Relaxed crystal structures

AgBi2SbO6 (R-3m), relaxed in r2SCAN+rVV10:
{"group": "R-3m", "cell": {"a": 5.773, "c": 17.166}, "sites": [["Ag", "3a", 0, 0, 0], ["Bi", "6c", 0, 0, 0.1931], ["Sb", "3b", 0, 0, 0.5], ["O", "18h", 0.1618, 0.8382, 0.1071]]}

AgBi2SbO6 (P21/c), relaxed in r2SCAN+rVV10:
{"group": "P2_1/n", "cell": {"a": 5.642, "b": 6.305, "c": 7.846, "beta": 93.88}, "sites": [["Ag", "2a", 0, 0, 0], ["Sb", "2d", 0.5, 0.5, 0], ["Bi", "4e", 0.486, 0.0435, 0.253], ["O", "4e", 0.1907, 0.3619, 0.0445], ["O", "4e", 0.6473, 0.4299, 0.2324], ["O", "4e", 0.3772, 0.776, 0.0778]]}

AgBi2SbO6 (P21/c), relaxed in r2SCAN+rVV10:
{"group": "P2_1/c", "cell": {"a": 11.368, "b": 4.843, "c": 5.516, "beta": 94.72}, "sites": [["Sb", "2a", 0, 0, 0], ["Ag", "2b", 0.5, 0, 0], ["Bi", "4e", 0.2609, 0.5227, -0.0538], ["O", "4e", 0.0632, 0.2054, 0.7262], ["O", "4e", 0.1594, 0.8459, 0.0751], ["O", "4e", 0.3642, 0.8207, 0.7747]]}

AgBi2SbO6 (P21), relaxed in r2SCAN+rVV10:
{"group": "P2_1", "cell": {"a": 5.61, "b": 5.969, "c": 8.417, "beta": 90.09}, "sites": [["Bi", "2a", 0.7465, 0, 0.7106], ["Sb", "2a", 0.2533, 0.4797, 0.7565], ["Bi", "2a", 0.2386, 0.0465, 0.0238], ["Ag", "2a", 0.2453, 0.9762, 0.4948], ["O", "2a", 0.9577, 0.2951, 0.7997], ["O", "2a", 0.5669, 0.6291, 0.7439], ["O", "2a", 0.3507, 0.4181, 0.9851], ["O", "2a", 0.1643, 0.5753, 0.5404], ["O", "2a", 0.0579, 0.7314, 0.8383], ["O", "2a", 0.4063, 0.1895, 0.6939]]}

AgBi2SbO6 (Pc), relaxed in r2SCAN+rVV10:
{"group": "Pn", "cell": {"a": 5.579, "b": 6.276, "c": 8.191, "beta": 89.98}, "sites": [["Bi", "2a", 0.02, 0.6949, 0.02], ["Sb", "2a", 0.5071, 0.2683, 0.0029], ["Bi", "2a", 0.5065, 0.8413, 0.2889], ["Ag", "2a", 0.5124, 0.7492, 0.7638], ["O", "2a", 0.2076, 0.0938, 0.0138], ["O", "2a", 0.8233, 0.4119, 0.9576], ["O", "2a", 0.5927, 0.1993, 0.2307], ["O", "2a", 0.3936, 0.3486, 0.7784], ["O", "2a", 0.3495, 0.5331, 0.0785], ["O", "2a", 0.6899, 1.0145, 0.9201]]}

AgBi2SbO6 (P21/m), relaxed in r2SCAN+rVV10:
{"group": "P2_1/m", "cell": {"a": 6.638, "b": 7.538, "c": 6.234, "beta": 111.54}, "sites": [["Ag", "2a", 0, 0, 0], ["Sb", "2d", 0.5, 0, 0.5], ["Bi", "2e", 0.9458, 0.25, 0.4551], ["Bi", "2e", 0.4118, 0.25, 0.944], ["O", "2e", 0.0661, 0.25, 0.8155], ["O", "2e", 0.6054, 0.25, 0.5505], ["O", "4f", 0.7778, 0.9514, 0.4613], ["O", "4f", 0.6301, 0.9616, 0.8383]]}

NaBi2SbO6 (P21/c), no spin, relaxed in r2SCAN+rVV10:
{"group": "P2_1/c", "cell": {"a": 6.472, "b": 7.425, "c": 13.005, "beta": 112.52}, "sites": [["Na", "4e", 0.457, 0.0323, 0.2254], ["Bi", "4e", 0.0193, 0.7243, 0.2657], ["Bi", "4e", 0.4872, 0.2403, 0.4662], ["Sb", "2a", 0, 0, 0], ["Sb", "2c", 0, 0, 0.5], ["O", "4e", 0.071, 0.25, 0.0589], ["O", "4e", 0.0778, 0.557, 0.6595], ["O", "4e", 0.1129, 0.0404, 0.3789], ["O", "4e", 0.317, 0.1983, 0.7967], ["O", "4e", 0.3048, 0.5784, 0.0962], ["O", "4e", 0.3197, 0.5191, 0.5248]]}

AgBi2SbO6 (P21/c), relaxed in r2SCAN+rVV10:
{"group": "P2_1/c", "cell": {"a": 6.466, "b": 7.422, "c": 13.041, "beta": 112.54}, "sites": [["Ag", "4e", 0.4749, 0.0439, 0.2268], ["Bi", "4e", 0.0295, 0.7261, 0.2669], ["Bi", "4e", 0.4764, 0.2421, 0.4698], ["Sb", "2a", 0, 0, 0], ["Sb", "2c", 0, 0, 0.5], ["O", "4e", 0.0747, 0.2499, 0.0574], ["O", "4e", 0.0774, 0.5556, 0.6589], ["O", "4e", 0.1011, 0.0399, 0.3759], ["O", "4e", 0.3102, 0.1968, 0.8004], ["O", "4e", 0.3106, 0.5772, 0.09], ["O", "4e", 0.3202, 0.5224, 0.5235]]}

AgBi2SbO6 (Pm), relaxed in r2SCAN+rVV10:
{"group": "Pm", "cell": {"a": 6.238, "b": 7.57, "c": 6.55, "beta": 111}, "sites": [["Ag", "2c", 0, 0.2214, 0], ["Bi", "1a", 0.0472, 0, 0.5207], ["Bi", "1a", 0.4876, 0, 0.0493], ["Bi", "1b", 0.4793, 0.5, 0.9608], ["Bi", "1b", 0.9691, 0.5, 0.4157], ["Sb", "2c", 0.5252, 0.2506, 0.5175], ["O", "1a", 0.4594, 0, 0.421], ["O", "1a", 0.8451, 0, 0.186], ["O", "1b", 0.5676, 0.5, 0.6167], ["O", "1b", 0.8387, 0.5, 0.0721], ["O", "2c", 0.1837, 0.2828, 0.375], ["O", "2c", 0.4944, 0.2081, 0.8011], ["O", "2c", 0.5604, 0.296, 0.2368], ["O", "2c", 0.8619, 0.2062, 0.637]]}

AgBi2SbO6 (P-1), relaxed in r2SCAN+rVV10:
{"group": "P-1", "cell": {"a": 6.572, "b": 7.65, "c": 11.827, "alpha": 86.69, "beta": 103.48, "gamma": 89.46}, "sites": [["Ag", "1a", 0, 0, 0], ["Ag", "1c", 0, 0.5, 0], ["Ag", "2i", 0.5283, 0.2052, 0.9988], ["Sb", "2i", 0.3072, 0.1497, 0.2407], ["Sb", "2i", 0.3031, 0.6477, 0.2418], ["Bi", "2i", 0.7727, 0.3989, 0.2181], ["Bi", "2i", 0.8428, 0.9001, 0.2261], ["Bi", "2i", 0.2634, 0.3766, 0.5205], ["Bi", "2i", 0.2554, 0.879, 0.5191], ["O", "2i", 0.3781, 0.3996, 0.2285], ["O", "2i", 0.2331, 0.8965, 0.2689], ["O", "2i", 0.8633, 0.366, 0.4018], ["O", "2i", 0.9137, 0.8941, 0.4097], ["O", "2i", 0.2889, 0.1206, 0.0756], ["O", "2i", 0.233, 0.6867, 0.072], ["O", "2i", 0.6161, 0.1062, 0.2743], ["O", "2i", 0.6086, 0.6872, 0.2658], ["O", "2i", 0.0031, 0.1871, 0.216], ["O", "2i", 0.0075, 0.6108, 0.2433], ["O", "2i", 0.3518, 0.1613, 0.4134], ["O", "2i", 0.3776, 0.6097, 0.4166]]}

AgBi2SbO6 (P-1), relaxed in r2SCAN+rVV10:
{"group": "P-1", "cell": {"a": 6.595, "b": 7.651, "c": 11.905, "alpha": 88.76, "beta": 101.96, "gamma": 89.78}, "sites": [["Ag", "2i", -0.0065, 0.2002, 0.0002], ["Ag", "2i", 0.5023, 0.2041, -0.0049], ["Sb", "2i", 0.3205, 0.1322, 0.2469], ["Sb", "2i", 0.3194, 0.631, 0.2453], ["Bi", "2i", 0.7861, 0.3873, 0.2209], ["Bi", "2i", 0.8587, 0.8862, 0.2305], ["Bi", "2i", 0.2635, 0.3783, 0.5215], ["Bi", "2i", 0.2547, 0.8798, 0.5194], ["O", "2i", 0.3929, 0.382, 0.2329], ["O", "2i", 0.2456, 0.8811, 0.2743], ["O", "2i", 0.8606, 0.3648, 0.4015], ["O", "2i", 0.9179, 0.8885, 0.4113], ["O", "2i", 0.2887, 0.0934, 0.0815], ["O", "2i", 0.2808, 0.6672, 0.0801], ["O", "2i", 0.6246, 0.0906, 0.2742], ["O", "2i", 0.6261, 0.6699, 0.2726], ["O", "2i", 0.0181, 0.1706, 0.2262], ["O", "2i", 0.0235, 0.595, 0.243], ["O", "2i", 0.3621, 0.1522, 0.4169], ["O", "2i", 0.3838, 0.6054, 0.4178]]}

AgBi2SbO6 (P-1), relaxed in r2SCAN+rVV10:
{"group": "P-1", "cell": {"a": 7.726, "b": 7.779, "c": 11.716, "alpha": 93.06, "beta": 100.25, "gamma": 120.77}, "sites": [["Ag", "2i", -0.0184, 0.2083, 0.0006], ["Ag", "2i", 0.4916, 0.2254, 0.9925], ["Sb", "2i", 0.3035, 0.2582, 0.2412], ["Sb", "2i", 0.3013, 0.7512, 0.2457], ["Bi", "2i", 0.8602, 0.78, 0.222], ["Bi", "2i", 0.7885, 0.2442, 0.218], ["Bi", "2i", 0.2584, 0.5029, 0.5173], ["Bi", "2i", 0.252, -0.0014, 0.5207], ["O", "2i", 0.3369, 0.5223, 0.2311], ["O", "2i", 0.2276, -0.0308, 0.2658], ["O", "2i", 0.8932, 0.8279, 0.4043], ["O", "2i", 0.9074, 0.3064, 0.4051], ["O", "2i", 0.2564, 0.1965, 0.0693], ["O", "2i", 0.2735, 0.7635, 0.0783], ["O", "2i", 0.6035, 0.3763, 0.2686], ["O", "2i", 0.6051, 0.939, 0.2791], ["O", "2i", -0.0004, 0.1178, 0.2206], ["O", "2i", 0.0011, 0.5833, 0.2353], ["O", "2i", 0.3581, 0.318, 0.4165], ["O", "2i", 0.3585, 0.7795, 0.4227]]}

NaBi2SbO6 (P-1), no spin, relaxed in r2SCAN+rVV10:
{"group": "P-1", "cell": {"a": 6.679, "b": 7.664, "c": 11.424, "alpha": 93.03, "beta": 102.42, "gamma": 89.36}, "sites": [["Na", "2i", -0.0288, 0.1884, 0.0053], ["Na", "2i", 0.5038, 0.2004, -0.014], ["Sb", "2i", 0.3192, 0.0959, 0.2296], ["Sb", "2i", 0.319, 0.5949, 0.2275], ["Bi", "2i", 0.7893, 0.3697, 0.2159], ["Bi", "2i", 0.8699, 0.8607, 0.2294], ["Bi", "2i", 0.2676, 0.383, 0.5163], ["Bi", "2i", 0.2616, 0.884, 0.5218], ["O", "2i", 0.3914, 0.3432, 0.2117], ["O", "2i", 0.245, 0.8506, 0.2655], ["O", "2i", 0.8535, 0.3526, 0.4029], ["O", "2i", 0.9203, 0.8815, 0.413], ["O", "2i", 0.2828, 0.038, 0.0594], ["O", "2i", 0.2705, 0.6178, 0.0595], ["O", "2i", 0.6231, 0.0547, 0.266], ["O", "2i", 0.6268, 0.6401, 0.2589], ["O", "2i", 0.0184, 0.1387, 0.2123], ["O", "2i", 0.0309, 0.562, 0.2438], ["O", "2i", 0.3637, 0.1444, 0.4086], ["O", "2i", 0.3923, 0.5868, 0.4097]]}

AgBi2SbO6 (Pbcn), relaxed in r2SCAN+rVV10:
{"group": "Pbcn", "cell": {"a": 7.422, "b": 10.522, "c": 7.601}, "sites": [["Ag", "4a", 0, 0, 0], ["Bi", "8d", 0.2429, 0.2577, 0.194], ["Sb", "4b", 0, 0.5, 0], ["O", "4c", 0, 0.1647, 0.25], ["O", "4c", 0, 0.4359, 0.25], ["O", "8d", 0.1205, 0.3407, 0.9369], ["O", "8d", 0.2332, 0.4105, 0.5289]]}

NaBi2SbO6 (Pbcn), no spin, relaxed in r2SCAN+rVV10:
{"group": "Pbcn", "cell": {"a": 7.638, "b": 10.289, "c": 7.625}, "sites": [["Na", "4a", 0, 0, 0], ["Bi", "8d", 0.234, 0.2506, 0.1931], ["Sb", "4b", 0, 0.5, 0], ["O", "4c", 0, 0.1496, 0.25], ["O", "4c", 0, 0.4326, 0.25], ["O", "8d", 0.114, 0.3348, 0.936], ["O", "8d", 0.2296, 0.4172, 0.5301]]}

NaBi2SbO6 (Pbcn), relaxed in r2SCAN+rVV10:
{"group": "Pbcn", "cell": {"a": 7.638, "b": 10.289, "c": 7.624}, "sites": [["Na", "4a", 0, 0, 0], ["Bi", "8d", 0.2341, 0.2506, 0.1931], ["Sb", "4b", 0, 0.5, 0], ["O", "4c", 0, 0.1496, 0.25], ["O", "4c", 0, 0.4325, 0.25], ["O", "8d", 0.1141, 0.3348, 0.9361], ["O", "8d", 0.2296, 0.4171, 0.53]]}
